Relaxed surfaces of Ba2Ti3O8 (C2/m)

Miller indices refer to the conventional cell with roughly a = 12.6 Å, b = 6.3 Å, c = 5.2 Å, beta = 109.8°. A slab's termination, or an adsorbate's site, needn't be the most stable one. Unless it was free, the lattice is the bulk crystal's, which may come from another functional.

A (31-1) slab (6 Ba, 24 O and 9 Ti atoms), relaxed in r2SCAN with the first 13 atoms held:
39
Lattice="7.3072 0 0 0.433 8.0529 0 0 0 24.7301" pbc="T T F"
O 4.644 0.779 11.089
O 1.697 0.29 11.372
Ti 3.016 1.666 11.612
O 1.639 2.997 11.828
O 4.166 3.447 11.964
Ba 5.999 6.819 12.344
Ba 6.539 2.392 12.386
Ti 2.615 4.605 12.365
O 1.065 5.764 12.766
O 3.591 6.214 12.902
Ti 2.214 7.545 13.118
O 3.1 0.868 13.358
O 0.153 0.379 13.641
O 7.373 5.654 7.932
O 4.378 4.995 8.297
O 4.64 7.763 8.259
Ti 5.909 6.242 8.705
Ba 2.174 7.099 9.008
Ba 0.917 3.526 9.14
Ti 4.999 1.004 9.333
O 5.843 2.652 9.335
O 6.836 7.796 9.5
O 3.272 2.276 9.605
Ti 4.359 4.033 9.808
O 5.852 5.21 10.302
O 2.764 5.008 10.418
O 2.466 4.203 14.313
O 6.686 4.001 14.428
Ti 0.872 5.178 14.922
O 1.959 6.934 15.125
O 5.701 1.415 15.23
Ti 7.106 0.153 15.397
O 6.695 6.559 15.395
Ba 4.314 5.685 15.59
Ba 3.056 2.112 15.722
Ti 6.628 2.969 16.025
O 0.853 4.215 16.433
O 0.59 1.448 16.471
O 5.165 3.557 16.798

A (31-1) slab with F added as an adsorbate (6 Ba, 1 F, 24 O and 9 Ti atoms, net moment 1 μB), relaxed in r2SCAN with the first 25 atoms held:
40
Lattice="7.3072 0 0 0.433 8.0529 0 0 0 24.7301" pbc="T T F"
O 7.373 5.654 6.682
O 4.378 4.995 7.047
O 4.64 7.763 7.009
Ti 5.909 6.242 7.455
Ba 2.174 7.099 7.758
Ba 0.917 3.526 7.89
Ti 4.999 1.004 8.083
O 5.843 2.652 8.085
O 6.836 7.796 8.25
O 3.272 2.276 8.355
Ti 4.359 4.033 8.558
O 5.852 5.21 9.052
O 2.764 5.008 9.168
O 4.644 0.779 9.839
O 1.697 0.29 10.122
Ti 3.016 1.666 10.362
O 1.639 2.997 10.578
O 4.166 3.447 10.714
Ba 6.539 2.392 11.136
Ti 2.615 4.605 11.115
Ba 5.999 6.819 11.094
O 1.065 5.764 11.516
O 3.591 6.214 11.652
Ti 2.214 7.545 11.868
O 3.1 0.868 12.108
O 0.094 0.335 12.191
O 6.699 4.126 13.111
O 2.413 4.253 13.14
Ti 0.818 5.326 13.482
O 5.803 1.569 13.74
O 1.9 7.037 13.773
Ti 7.108 0.208 14.01
O 6.705 6.608 14.079
Ba 4.261 5.756 14.634
Ba 3.25 1.904 14.664
Ti 6.719 2.985 14.656
O 1.085 4.244 15.04
O 0.609 1.478 15.082
O 5.38 3.528 15.599
F 4.328 7.886 15.764

A (31-1) slab with F added as an adsorbate (6 Ba, 1 F, 24 O and 9 Ti atoms, net moment 1 μB), relaxed in r2SCAN with the first 25 atoms held:
40
Lattice="7.3072 0 0 0.433 8.0529 0 0 0 24.7301" pbc="T T F"
O 7.373 5.654 6.682
O 4.378 4.995 7.047
O 4.64 7.763 7.009
Ti 5.909 6.242 7.455
Ba 2.174 7.099 7.758
Ba 0.917 3.526 7.89
Ti 4.999 1.004 8.083
O 5.843 2.652 8.085
O 6.836 7.796 8.25
O 3.272 2.276 8.355
Ti 4.359 4.033 8.558
O 5.852 5.21 9.052
O 2.764 5.008 9.168
O 4.644 0.779 9.839
O 1.697 0.29 10.122
Ti 3.016 1.666 10.362
O 1.639 2.997 10.578
O 4.166 3.447 10.714
Ba 6.539 2.392 11.136
Ti 2.615 4.605 11.115
Ba 5.999 6.819 11.094
O 1.065 5.764 11.516
O 3.591 6.214 11.652
Ti 2.214 7.545 11.868
O 3.1 0.868 12.108
O 0.025 0.366 12.321
O 2.583 4.204 13.013
O 7.051 3.68 13.354
Ti 1.017 5.15 13.601
O 1.976 6.956 13.809
O 6.813 6.277 13.906
Ti 6.946 0.033 14.082
O 5.265 0.501 14.339
Ba 3.183 2.094 14.398
Ba 4.342 6.021 14.419
O 5.361 3.637 14.857
O 0.567 1.443 15.038
Ti 7.142 3.116 15.286
O 1.226 4.335 15.301
F 6.66 3.076 17.04

A (31-1) slab with F added as an adsorbate (6 Ba, 1 F, 24 O and 9 Ti atoms, net moment 1 μB), relaxed in r2SCAN with the first 25 atoms held:
40
Lattice="7.3072 0 0 0.433 8.0529 0 0 0 24.7301" pbc="T T F"
O 7.373 5.654 6.682
O 4.378 4.995 7.047
O 4.64 7.763 7.009
Ti 5.909 6.242 7.455
Ba 2.174 7.099 7.758
Ba 0.917 3.526 7.89
Ti 4.999 1.004 8.083
O 5.843 2.652 8.085
O 6.836 7.796 8.25
O 3.272 2.276 8.355
Ti 4.359 4.033 8.558
O 5.852 5.21 9.052
O 2.764 5.008 9.168
O 4.644 0.779 9.839
O 1.697 0.29 10.122
Ti 3.016 1.666 10.362
O 1.639 2.997 10.578
O 4.166 3.447 10.714
Ba 6.539 2.392 11.136
Ti 2.615 4.605 11.115
Ba 5.999 6.819 11.094
O 1.065 5.764 11.516
O 3.591 6.214 11.652
Ti 2.214 7.545 11.868
O 3.1 0.868 12.108
O 7.32 0.283 12.317
O 2.368 4.036 13.165
O 6.613 3.606 13.369
O 2.198 7.504 13.871
Ti 0.861 4.607 14.069
Ti 7.681 7.792 14.09
O 5.542 0.904 14.204
O 6.931 6.148 14.155
Ba 4.272 5.572 14.373
Ba 2.886 1.806 14.6
Ti 6.341 2.573 14.915
O 0.699 3.372 15.385
F 1.979 5.474 15.413
O 7.228 0.898 15.571
O 4.886 3.295 15.558

A (31-1) slab (6 Ba, 24 O and 9 Ti atoms), relaxed in r2SCAN with the first 25 atoms held:
39
Lattice="7.3072 0 0 0.433 8.0529 0 0 0 24.7301" pbc="T T F"
O 7.373 5.654 6.682
O 4.378 4.995 7.047
O 4.64 7.763 7.009
Ti 5.909 6.242 7.455
Ba 2.174 7.099 7.758
Ba 0.917 3.526 7.89
Ti 4.999 1.004 8.083
O 5.843 2.652 8.085
O 6.836 7.796 8.25
O 3.272 2.276 8.355
Ti 4.359 4.033 8.558
O 5.852 5.21 9.052
O 2.764 5.008 9.168
O 4.644 0.779 9.839
O 1.697 0.29 10.122
Ti 3.016 1.666 10.362
O 1.639 2.997 10.578
O 4.166 3.447 10.714
Ba 6.539 2.392 11.136
Ti 2.615 4.605 11.115
Ba 5.999 6.819 11.094
O 1.065 5.764 11.516
O 3.591 6.214 11.652
Ti 2.214 7.545 11.868
O 3.1 0.868 12.108
O 0.123 0.374 12.236
O 6.668 4.075 13.144
O 2.451 4.229 13.077
Ti 0.854 5.22 13.635
O 1.938 7.003 13.834
O 5.714 1.493 13.85
Ti 7.088 0.215 14.028
O 6.67 6.636 14.089
Ba 4.302 5.714 14.323
Ba 3.072 2.123 14.432
Ti 6.626 3.023 14.73
O 0.577 1.498 15.123
O 0.808 4.28 15.166
O 5.149 3.567 15.514

A (31-1) slab (6 Ba, 24 O and 9 Ti atoms), relaxed in HSE06+D4 with the first 25 atoms held:
39
Lattice="7.3072 0 0 0.433 8.0529 0 0 0 24.7301" pbc="T T F"
O 7.373 5.654 6.682
O 4.378 4.995 7.047
O 4.64 7.763 7.009
Ti 5.909 6.242 7.455
Ba 2.174 7.099 7.758
Ba 0.917 3.526 7.89
Ti 4.999 1.004 8.083
O 5.843 2.652 8.085
O 6.836 7.796 8.25
O 3.272 2.276 8.355
Ti 4.359 4.033 8.558
O 5.852 5.21 9.052
O 2.764 5.008 9.168
O 4.644 0.779 9.839
O 1.697 0.29 10.122
Ti 3.016 1.666 10.362
O 1.639 2.997 10.578
O 4.166 3.447 10.714
Ba 6.539 2.392 11.136
Ti 2.615 4.605 11.115
Ba 5.999 6.819 11.094
O 1.065 5.764 11.516
O 3.591 6.214 11.652
Ti 2.214 7.545 11.868
O 3.1 0.868 12.108
O 0.129 0.372 12.213
O 6.687 4.071 13.104
O 2.45 4.242 13.058
Ti 0.846 5.229 13.601
O 5.727 1.494 13.818
O 1.932 7.008 13.803
Ti 7.091 0.223 13.991
O 6.677 6.646 14.044
Ba 4.303 5.722 14.28
Ba 3.086 2.136 14.381
Ti 6.634 3.033 14.679
O 0.587 1.513 15.053
O 0.787 4.297 15.12
O 5.16 3.576 15.442
